Relaxed structures: F-43m InP(110) on R-3c LaAlO3(11-20)

3 cells of InP(110) on 2 of LaAlO3(11-20), with [1-1-2] along [2-201]; the film is strained by +5.0% and +4.7% in the plane and −2.8% along its normal. The learned potential PET-MAD placed the film on the substrate, for up to three pairs of terminations. DFT then relaxed up to 6 Å on each side of the interface, with the rest of the substrate held and the rest of the film rigid, and the same atoms of each slab alone.

The interface (28 Al, 33 In, 28 La, 84 O and 33 P atoms), relaxed in r2SCAN+rVV10:
206
Lattice="-0.0204 7.5582 0 -10.6788 0 0 0 0 53.76" pbc="T T F"
O -7.018 0.018 6.779
O -1.679 0.018 6.779
O -9.016 3.761 6.775
O -3.677 3.761 6.775
La -8.016 1.891 7.744
La -2.677 1.891 7.744
O -10.692 5.671 7.683
La -8.026 5.672 7.702
O -5.353 5.671 7.683
La -2.687 5.672 7.702
O -5.345 1.888 7.807
O -0.005 1.888 7.807
Al -10.479 3.797 7.869
Al -5.139 3.797 7.869
Al -5.572 7.542 7.87
Al -0.233 7.542 7.87
O -6.788 3.825 8.879
O -1.448 3.825 8.879
O -9.264 7.513 8.888
O -3.925 7.513 8.888
O -9.502 3.83 9.379
O -4.162 3.83 9.379
O -6.55 7.504 9.379
O -1.21 7.504 9.379
O -8.012 1.89 10.363
O -2.673 1.89 10.363
Al -8.012 0.007 10.466
Al -2.673 0.007 10.466
La -5.344 1.89 10.47
La -0.005 1.89 10.47
Al -8.017 3.771 10.465
Al -2.678 3.771 10.465
La -5.354 5.671 10.49
La -0.015 5.671 10.49
O -8.025 5.668 10.557
O -2.686 5.668 10.557
O -9.459 0.08 11.683
O -4.12 0.08 11.683
O -6.569 3.7 11.68
O -1.229 3.7 11.68
O -6.806 0.086 11.948
O -1.466 0.086 11.948
O -9.224 3.691 11.948
O -3.884 3.691 11.948
O -5.355 5.669 12.993
O -0.015 5.669 12.993
Al -5.339 0 13.144
Al 0 0 13.144
La -8.014 1.89 13.144
La -2.675 1.89 13.144
Al -5.35 3.779 13.144
Al -0.01 3.779 13.144
La -8.024 5.669 13.144
La -2.685 5.669 13.144
O -5.345 1.89 13.294
O -0.005 1.89 13.294
O -6.76 3.885 14.406
O -1.42 3.885 14.406
O -9.289 7.452 14.406
O -3.95 7.452 14.406
O -9.43 3.885 14.556
O -4.09 3.885 14.556
O -6.619 7.452 14.556
O -1.28 7.452 14.556
O -8.014 1.89 15.668
O -2.675 1.89 15.668
Al -8.009 0 15.818
Al -2.67 0 15.818
La -5.345 1.89 15.818
La -0.005 1.89 15.818
Al -8.019 3.779 15.818
Al -2.68 3.779 15.818
La -5.355 5.669 15.818
La -0.015 5.669 15.818
O -8.024 5.669 15.969
O -2.685 5.669 15.969
O -9.419 0.106 17.081
O -4.08 0.106 17.081
O -6.609 3.673 17.081
O -1.27 3.673 17.081
O -6.75 0.106 17.231
O -1.41 0.106 17.231
O -9.279 3.673 17.231
O -3.939 3.673 17.231
O -5.355 5.669 18.343
O -0.015 5.669 18.343
Al -5.339 0 18.493
Al 0 0 18.493
La -8.014 1.89 18.493
La -2.675 1.89 18.493
Al -5.35 3.779 18.493
Al -0.01 3.779 18.493
La -8.024 5.669 18.493
La -2.685 5.669 18.493
O -5.345 1.89 18.644
O -0.005 1.89 18.644
O -6.824 3.862 19.698
O -1.473 3.852 19.681
O -9.242 7.476 19.724
O -3.9 7.479 19.689
O -9.474 3.853 19.984
O -4.131 3.851 19.95
O -6.58 7.481 19.987
O -1.239 7.496 19.956
O -8.012 1.886 21.122
O -2.687 1.89 21.103
Al -2.659 3.804 21.148
La -10.665 1.878 21.159
La -5.359 1.901 21.156
Al -8.02 3.79 21.198
La -5.337 5.675 21.174
O -2.666 5.668 21.214
La -0.032 5.654 21.186
Al -8.034 7.544 21.205
Al -2.704 7.535 21.16
O -8.036 5.672 21.315
O -4.183 0.026 22.268
O -1.152 3.706 22.255
O -6.548 3.785 22.282
O -9.445 0.024 22.366
O -3.888 3.817 22.689
O -1.484 7.557 22.709
O -6.843 0.045 22.849
O -9.188 3.717 22.822
Al -5.484 3.795 23.704
Al -10.6 7.525 23.745
Al -5.198 0.073 23.8
La -2.646 1.945 23.76
O -5.303 1.961 23.771
O -0.075 5.633 23.765
O -5.323 5.696 23.839
O -0.014 1.821 23.85
Al -0.163 3.724 23.862
La -8.042 5.65 23.936
La -2.692 5.652 23.935
La -8.093 1.845 24.049
O -3.691 0.159 24.837
O -1.717 3.713 24.801
O -6.821 3.818 24.915
O -9.392 7.359 25.105
P -9.551 3.698 26.448
P -6.266 0.826 26.583
In -10.341 6.171 26.797
P -2.249 6.04 26.857
In -3.737 0.506 26.982
In -7.025 3.315 26.992
P -2.497 2.232 28.521
In -10.547 2.377 28.478
In -3.276 4.678 28.702
P -5.934 4.828 28.694
In -7.006 7.252 28.721
P -9.567 7.497 28.784
P -9.604 3.581 30.605
P -5.978 1.042 30.677
In -3.336 1 30.658
In -6.945 3.504 30.688
In -10.537 6.051 30.689
P -2.47 6.077 30.708
In -10.495 2.263 32.693
P -2.451 2.313 32.694
P -6.018 4.833 32.694
In -3.383 4.782 32.693
In -6.949 7.301 32.693
P -9.584 7.352 32.694
In -3.373 1.003 34.716
P -6.007 1.054 34.716
In -6.939 3.522 34.716
P -9.574 3.573 34.716
In -10.505 6.042 34.716
P -2.461 6.093 34.716
In -10.495 2.263 36.738
P -2.451 2.313 36.738
P -6.018 4.833 36.738
In -3.383 4.782 36.738
In -6.949 7.301 36.738
P -9.584 7.352 36.738
In -3.373 1.003 38.76
P -6.007 1.054 38.761
In -6.939 3.522 38.76
P -9.574 3.573 38.761
In -10.505 6.042 38.76
P -2.461 6.093 38.761
In -10.495 2.263 40.783
P -2.451 2.313 40.783
P -6.018 4.833 40.783
In -3.383 4.782 40.783
In -6.949 7.301 40.783
P -9.584 7.352 40.783
P -6.023 1.027 42.822
In -3.38 0.989 42.772
P -9.59 3.546 42.822
In -6.946 3.508 42.772
In -10.512 6.028 42.772
P -2.477 6.066 42.822
P -2.447 2.311 44.832
P -6.014 4.83 44.832
P -9.58 7.349 44.832
In -10.504 2.241 44.891
In -3.391 4.76 44.891
In -6.958 7.28 44.891
In -3.61 0.659 46.372
In -7.177 3.178 46.372
In -0.064 5.698 46.372
P -6.081 0.944 46.993
P -9.647 3.463 46.993
P -2.535 5.982 46.993

The strained slab of F-43m InP(110) alone (33 In and 33 P atoms), relaxed in r2SCAN+rVV10:
66
Lattice="-0.0204 7.5582 0 -10.6788 0 0 0 0 33.6" pbc="T T F"
P -6.089 0.948 6.536
P -9.655 3.467 6.536
P -2.543 5.986 6.536
In -3.622 0.656 7.167
In -7.189 3.175 7.167
In -0.076 5.695 7.167
In -10.507 2.255 8.636
In -3.395 4.774 8.636
In -6.961 7.293 8.636
P -2.454 2.318 8.707
P -6.021 4.838 8.707
P -9.587 7.357 8.707
P -6.028 1.03 10.716
P -9.595 3.55 10.716
P -2.482 6.069 10.716
In -3.384 0.994 10.756
In -6.95 3.514 10.756
In -10.516 6.033 10.756
In -10.501 2.263 12.756
P -2.457 2.314 12.757
P -6.023 4.833 12.757
In -3.389 4.782 12.756
In -6.955 7.302 12.756
P -9.59 7.353 12.757
In -3.378 1.003 14.779
P -6.013 1.054 14.779
In -6.945 3.523 14.779
P -9.58 3.573 14.779
In -10.511 6.042 14.779
P -2.467 6.093 14.779
In -10.501 2.263 16.801
P -2.457 2.314 16.801
P -6.023 4.833 16.801
In -3.389 4.782 16.801
In -6.955 7.302 16.801
P -9.59 7.353 16.801
In -3.378 1.003 18.823
P -6.013 1.054 18.824
In -6.945 3.523 18.823
P -9.58 3.573 18.824
In -10.511 6.042 18.823
P -2.467 6.093 18.824
In -10.501 2.263 20.846
P -2.457 2.314 20.846
P -6.023 4.833 20.846
In -3.389 4.782 20.846
In -6.955 7.302 20.846
P -9.59 7.353 20.846
In -3.385 0.989 22.835
In -6.952 3.509 22.835
In -10.518 6.028 22.835
P -6.029 1.027 22.886
P -9.595 3.547 22.886
P -2.483 6.066 22.886
P -2.453 2.311 24.895
P -6.019 4.83 24.895
P -9.586 7.35 24.895
In -10.51 2.241 24.954
In -3.397 4.761 24.954
In -6.964 7.28 24.954
In -3.616 0.659 26.435
In -7.182 3.179 26.435
In -0.07 5.698 26.435
P -6.087 0.944 27.056
P -9.653 3.463 27.056
P -2.541 5.983 27.056

The interface (28 Al, 33 In, 28 La, 84 O and 33 P atoms), relaxed in r2SCAN+rVV10:
206
Lattice="-0.0204 7.5582 0 -10.6788 0 0 0 0 53.76" pbc="T T F"
O -8.99 0.021 6.791
O -3.65 0.021 6.791
O -7.043 3.759 6.793
O -1.704 3.759 6.793
La -8.025 5.67 7.732
O -5.355 5.668 7.687
La -2.686 5.67 7.732
O -0.015 5.668 7.687
O -10.682 1.89 7.819
La -8.014 1.893 7.777
O -5.343 1.89 7.819
La -2.674 1.893 7.777
Al -5.569 3.799 7.881
Al -0.229 3.799 7.881
Al -10.48 7.539 7.881
Al -5.141 7.539 7.881
O -9.275 3.832 8.946
O -3.936 3.832 8.946
O -6.774 7.505 8.941
O -1.435 7.505 8.941
O -6.558 3.844 9.37
O -1.219 3.844 9.37
O -9.491 7.489 9.369
O -4.151 7.489 9.369
O -8.014 1.889 10.378
O -2.675 1.889 10.378
Al -8.024 0.007 10.495
Al -2.685 0.007 10.495
La -5.345 1.892 10.501
La -0.006 1.892 10.501
Al -8.004 3.772 10.496
Al -2.665 3.772 10.496
La -5.355 5.67 10.514
La -0.016 5.67 10.514
O -8.023 5.67 10.601
O -2.683 5.67 10.601
O -6.634 0.082 11.789
O -1.295 0.082 11.789
O -9.393 3.697 11.791
O -4.053 3.697 11.791
O -9.291 0.105 11.899
O -3.952 0.105 11.899
O -6.736 3.671 11.898
O -1.396 3.671 11.898
O -5.355 5.669 13.023
O -0.015 5.669 13.023
Al -5.339 0 13.174
Al 0 0 13.174
La -8.014 1.89 13.174
La -2.675 1.89 13.174
Al -5.35 3.779 13.174
Al -0.01 3.779 13.174
La -8.024 5.669 13.174
La -2.685 5.669 13.174
O -5.345 1.89 13.324
O -0.005 1.89 13.324
O -6.76 3.885 14.436
O -1.42 3.885 14.436
O -9.289 7.452 14.436
O -3.95 7.452 14.436
O -9.43 3.885 14.586
O -4.09 3.885 14.586
O -6.619 7.452 14.586
O -1.28 7.452 14.586
O -8.014 1.89 15.698
O -2.675 1.89 15.698
Al -8.009 0 15.848
Al -2.67 0 15.848
La -5.345 1.89 15.848
La -0.005 1.89 15.848
Al -8.019 3.779 15.848
Al -2.68 3.779 15.848
La -5.355 5.669 15.848
La -0.015 5.669 15.848
O -8.024 5.669 15.999
O -2.685 5.669 15.999
O -9.419 0.106 17.111
O -4.08 0.106 17.111
O -6.609 3.673 17.111
O -1.27 3.673 17.111
O -6.75 0.106 17.261
O -1.41 0.106 17.261
O -9.279 3.673 17.261
O -3.939 3.673 17.261
O -5.355 5.669 18.373
O -0.015 5.669 18.373
Al -5.339 0 18.523
Al 0 0 18.523
La -8.014 1.89 18.523
La -2.675 1.89 18.523
Al -5.35 3.779 18.523
Al -0.01 3.779 18.523
La -8.024 5.669 18.523
La -2.685 5.669 18.523
O -5.345 1.89 18.674
O -0.005 1.89 18.674
O -9.322 3.905 19.822
O -3.979 3.908 19.827
O -6.722 7.449 19.817
O -1.392 7.41 19.837
O -6.656 3.861 19.897
O -1.317 3.896 19.926
O -9.387 7.457 19.898
O -4.06 7.466 19.93
O -8.035 1.89 21.046
O -2.648 1.887 21.03
Al -7.973 0.012 21.192
Al -2.653 0.012 21.24
La -5.339 1.868 21.164
La -0.013 1.912 21.214
Al -8.043 3.77 21.202
Al -2.703 3.769 21.229
La -5.353 5.655 21.179
La -0.019 5.68 21.203
O -7.983 5.671 21.327
O -2.738 5.674 21.42
O -6.521 0.145 22.374
O -1.247 0.117 22.397
O -4.125 3.563 22.374
O -9.478 3.721 22.373
O -9.252 0.077 22.697
O -6.758 3.622 22.722
O -1.456 3.709 22.78
O -3.909 0.178 22.851
O -5.379 5.607 23.67
Al -0.149 0.04 23.79
Al -5.179 3.743 23.801
O -10.668 5.723 23.76
La -7.991 5.7 23.816
Al -10.534 3.811 23.87
Al -5.505 7.516 23.913
La -8.026 1.849 23.952
O -10.638 1.906 23.977
La -2.718 5.655 23.971
La -2.641 1.956 24.135
O -5.428 1.926 24.344
O -3.776 3.831 24.936
O -8.999 3.945 24.911
O -7.033 7.413 24.882
O -1.484 7.55 25.044
P -1.065 4.297 26.521
P -4.357 7.011 26.476
In -5.593 1.666 26.748
P -8.14 1.776 26.883
In -1.82 6.773 27.013
In -9.268 4.013 27.05
In -5.394 5.649 28.453
In -1.935 3.083 28.596
P -4.53 3.171 28.561
P -8.031 5.621 28.613
In -8.936 0.456 28.824
P -0.859 0.672 28.802
In -5.391 1.848 30.636
P -0.939 4.379 30.627
P -4.535 6.899 30.593
P -8.012 1.879 30.738
In -8.954 4.33 30.673
In -1.907 6.838 30.716
In -8.966 0.568 32.687
P -0.922 0.619 32.687
P -4.489 3.138 32.687
In -1.854 3.087 32.687
In -5.42 5.606 32.687
P -8.055 5.657 32.687
In -5.41 1.827 34.709
P -8.045 1.878 34.709
In -8.976 4.347 34.709
P -0.933 4.398 34.709
P -4.499 6.917 34.709
In -1.864 6.866 34.709
In -8.966 0.568 36.731
P -0.922 0.619 36.732
P -4.489 3.138 36.732
In -1.854 3.087 36.731
In -5.42 5.606 36.731
P -8.055 5.657 36.732
In -5.41 1.827 38.754
P -8.045 1.878 38.754
In -8.976 4.347 38.754
P -0.933 4.398 38.754
P -4.499 6.917 38.754
In -1.864 6.866 38.754
In -8.966 0.568 40.776
P -0.922 0.619 40.776
P -4.489 3.138 40.776
In -1.854 3.087 40.776
In -5.42 5.606 40.776
P -8.055 5.657 40.776
In -5.417 1.813 42.766
P -8.061 1.851 42.816
In -8.983 4.333 42.766
P -0.948 4.371 42.816
P -4.515 6.89 42.816
In -1.871 6.852 42.766
P -0.918 0.616 44.825
P -4.485 3.135 44.825
P -8.051 5.655 44.825
In -8.975 0.546 44.885
In -1.863 3.065 44.885
In -5.429 5.585 44.885
In -5.648 1.483 46.365
In -9.214 4.003 46.365
In -2.102 6.522 46.365
P -8.118 1.768 46.987
P -1.006 4.287 46.987
P -4.572 6.807 46.987

The interface (28 Al, 33 In, 28 La, 84 O and 33 P atoms), relaxed in r2SCAN+rVV10:
206
Lattice="-0.0204 7.5582 0 -10.6788 0 0 0 0 53.76" pbc="T T F"
O -9.022 0.021 6.793
O -3.682 0.021 6.793
O -9.048 3.772 6.837
O -3.709 3.772 6.837
O -5.52 5.679 7.64
O -0.18 5.679 7.64
La -8.076 1.896 7.78
O -5.452 1.883 7.807
La -2.736 1.896 7.78
O -0.112 1.883 7.807
La -8.083 5.682 7.761
La -2.744 5.682 7.761
Al -10.54 3.81 7.907
Al -5.201 3.81 7.907
Al -10.53 7.535 7.885
Al -5.19 7.535 7.885
O -6.767 3.824 8.989
O -1.428 3.824 8.989
O -6.718 7.517 9.068
O -1.378 7.517 9.068
O -9.435 7.45 9.31
O -4.096 7.45 9.31
O -9.489 3.871 9.378
O -4.15 3.871 9.378
O -8.032 1.891 10.381
O -2.693 1.891 10.381
Al -8.014 0.006 10.505
Al -2.675 0.006 10.505
La -5.359 1.877 10.508
La -0.02 1.877 10.508
Al -8.011 3.773 10.504
Al -2.672 3.773 10.504
La -5.397 5.689 10.532
La -0.058 5.689 10.532
O -7.969 5.666 10.624
O -2.629 5.666 10.624
O -6.587 3.672 11.747
O -1.248 3.672 11.747
O -9.346 0.093 11.858
O -6.683 0.099 11.852
O -4.007 0.093 11.858
O -1.344 0.099 11.852
O -9.243 3.693 11.967
O -3.903 3.693 11.967
O -5.355 5.669 13.032
O -0.015 5.669 13.032
Al -5.339 0 13.182
Al 0 0 13.182
La -8.014 1.89 13.182
La -2.675 1.89 13.182
Al -5.35 3.779 13.182
Al -0.01 3.779 13.182
La -8.024 5.669 13.182
La -2.685 5.669 13.182
O -5.345 1.89 13.333
O -0.005 1.89 13.333
O -6.76 3.885 14.444
O -1.42 3.885 14.444
O -9.289 7.452 14.444
O -3.95 7.452 14.444
O -9.43 3.885 14.595
O -4.09 3.885 14.595
O -6.619 7.452 14.595
O -1.28 7.452 14.595
O -8.014 1.89 15.707
O -2.675 1.89 15.707
Al -8.009 0 15.857
Al -2.67 0 15.857
La -5.345 1.89 15.857
La -0.005 1.89 15.857
Al -8.019 3.779 15.857
Al -2.68 3.779 15.857
La -5.355 5.669 15.857
La -0.015 5.669 15.857
O -8.024 5.669 16.008
O -2.685 5.669 16.008
O -9.419 0.106 17.119
O -4.08 0.106 17.119
O -6.609 3.673 17.119
O -1.27 3.673 17.119
O -6.75 0.106 17.27
O -1.41 0.106 17.27
O -9.279 3.673 17.27
O -3.939 3.673 17.27
O -5.355 5.669 18.381
O -0.015 5.669 18.381
Al -5.339 0 18.532
Al 0 0 18.532
La -8.014 1.89 18.532
La -2.675 1.89 18.532
Al -5.35 3.779 18.532
Al -0.01 3.779 18.532
La -8.024 5.669 18.532
La -2.685 5.669 18.532
O -5.345 1.89 18.682
O -0.005 1.89 18.682
O -9.267 7.46 19.746
O -9.353 3.889 19.846
O -3.942 7.449 19.805
O -6.682 3.872 19.87
O -4.029 3.896 19.891
O -1.357 3.871 19.892
O -6.601 7.465 19.959
O -1.28 7.463 19.966
O -7.993 1.891 21.043
O -2.674 1.894 21.105
Al -8.023 0.015 21.178
La -5.385 1.897 21.206
La -0.034 1.902 21.23
Al -8.044 3.772 21.198
Al -2.7 3.783 21.238
La -10.692 5.675 21.189
La -5.36 5.651 21.191
Al -2.682 7.552 21.243
O -8.008 5.674 21.295
O -2.664 5.663 21.395
O -9.49 0.083 22.339
O -9.459 3.708 22.392
O -4.076 0.059 22.467
O -4.065 3.701 22.492
O -6.733 3.682 22.632
O -6.777 0.084 22.661
O -1.465 0.119 22.727
O -1.474 3.684 22.766
O -0.108 5.678 23.658
Al -5.295 0.001 23.758
Al -5.271 3.732 23.803
La -8.086 5.743 23.784
O -5.519 5.662 23.824
Al -10.605 0.019 23.881
Al -10.57 3.814 23.865
O -5.455 1.836 23.996
La -8.129 1.871 24.012
La -2.628 1.879 24.011
O -0.037 1.942 23.965
La -2.643 5.607 23.985
O -9.021 3.962 24.863
O -9.088 7.474 24.883
O -4.03 3.711 25.137
O -4.043 7.407 25.096
P -0.858 4.596 26.516
In -1.143 7.339 26.526
P -3.84 0.19 26.733
P -7.414 2.325 26.85
In -4.894 2.61 26.865
In -9.023 4.313 26.997
P -7.697 6.042 28.486
P -0.402 1.041 28.642
In -5.055 6.202 28.556
In -8.465 0.94 28.687
In -1.461 3.478 28.69
P -4.019 3.814 28.858
In -8.509 4.818 30.648
P -0.468 4.85 30.645
In -1.409 7.317 30.64
P -4.075 7.443 30.616
P -7.619 2.337 30.69
In -5.025 2.322 30.703
In -8.531 1.047 32.679
P -0.488 1.098 32.68
P -4.054 3.617 32.68
In -1.419 3.566 32.679
P -7.62 6.136 32.68
In -4.985 6.086 32.679
In -4.975 2.307 34.702
P -7.61 2.357 34.702
In -8.542 4.826 34.702
P -0.498 4.877 34.702
In -1.429 7.345 34.702
P -4.064 7.396 34.702
In -8.531 1.047 36.724
P -0.488 1.098 36.724
P -4.054 3.617 36.724
In -1.419 3.566 36.724
P -7.62 6.136 36.724
In -4.985 6.086 36.724
In -4.975 2.307 38.747
P -7.61 2.357 38.747
In -8.542 4.826 38.747
P -0.498 4.877 38.747
In -1.429 7.345 38.747
P -4.064 7.396 38.747
In -8.531 1.047 40.769
P -0.488 1.098 40.769
P -4.054 3.617 40.769
In -1.419 3.566 40.769
P -7.62 6.136 40.769
In -4.985 6.086 40.769
P -7.626 2.331 42.809
In -4.982 2.292 42.759
In -8.549 4.812 42.759
P -0.514 4.85 42.809
In -1.436 7.331 42.759
P -4.08 7.369 42.809
P -0.484 1.095 44.818
P -4.05 3.614 44.818
P -7.616 6.134 44.818
In -8.54 1.025 44.877
In -1.428 3.544 44.877
In -4.994 6.064 44.877
In -5.213 1.962 46.358
In -8.779 4.482 46.358
In -1.667 7.001 46.358
P -7.683 2.247 46.98
P -0.571 4.767 46.98
P -4.137 7.286 46.98
